Crystal record: LiCuInAlTeS3 (P1)

LiCuInAlTeS3 was built from Cu2InAlTe4 (I-4; itself a constructed crystal) by replacing 50% of the Cu by Li in an ordered pattern, then replacing 75% of the Te by S in an ordered pattern.

Method
Our DFT code relaxed the cell in HSE06, with our DFT code's soft PAW datasets, plane waves to 420 eV, Gaussian smearing of 0.02 eV, and energies, forces and stresses corrected to twice the k-points along each axis by r2SCAN's change. A copy was also relaxed with r2SCAN (our DFT code) and the machine-learned potential PET-OMAD-S+D3(BJ).

Computing times, on virtual CPUs of a shared AMD EPYC server
Method | k-points | One run
HSE06 (our DFT code) | 3×3×3 | 73 s on 1 CPU
r2SCAN (our DFT code) | 6×6×6 | 2.6 min on 1 CPU
PET-OMAD-S+D3(BJ) | n/a | under 1 s on 1 CPU
One run is the wall time to compute the 8-atom cell from scratch, at fixed geometry with those k-points, plus any analysis of its bands, orbitals and charges, which differs between methods. Semilocal runs correct the energies, forces and stresses of HSE06 (our DFT code) for a coarse k-mesh, and a single run's time leaves them out.

Spin-orbit coupling is left out of the properties listed below, though the crystal holds Te. The formation energy's elemental references include the S8 molecule. The HSE06 k-mesh is coarse, which can put its gap about 0.05 eV off.

Structure
The crystal is triclinic (P1). Its primitive cell in extended XYZ format, in Å:
8
Lattice="0.0855 5.6527 -4.0881 0.0208 5.5943 4.004 3.9348 -5.5868 0.0098" pbc="T T T"
Al 2.068 2.767 -1.911
Li 3.804 5.86 -0.08
Cu 2.052 2.707 1.819
In 0.164 5.651 -0.041
S 3.987 1.548 -2.04
S 2.11 4.097 -0.075
S 0.181 7.105 1.987
Te 1.852 -1.471 0.001

Properties
Method | Band gap (eV) | Formation energy (eV/atom) | Volume per atom (Å³) | Bulk modulus (GPa)
HSE06 | 2.49 | −0.901 | 22.68 | n/a
r2SCAN | 1.66 | −0.918 | 22.51 | n/a
PET-OMAD-S+D3(BJ) | n/a | −0.779 | 21.16 | 57

In HSE06 the gap is direct. vdW-DF2 typically makes a semiconductor's gap 1.0 eV too narrow. VdW-DF2 in the program VASP disagrees on the band gap, giving 0.91 eV.

Stability
At 0 K, HSE06 finds no imaginary vibration at the zone centre. Its HSE06 energy of mixing from LiCuInAlTe4 and LiCuInAlS4 in the I-4 structure is +30 meV/atom.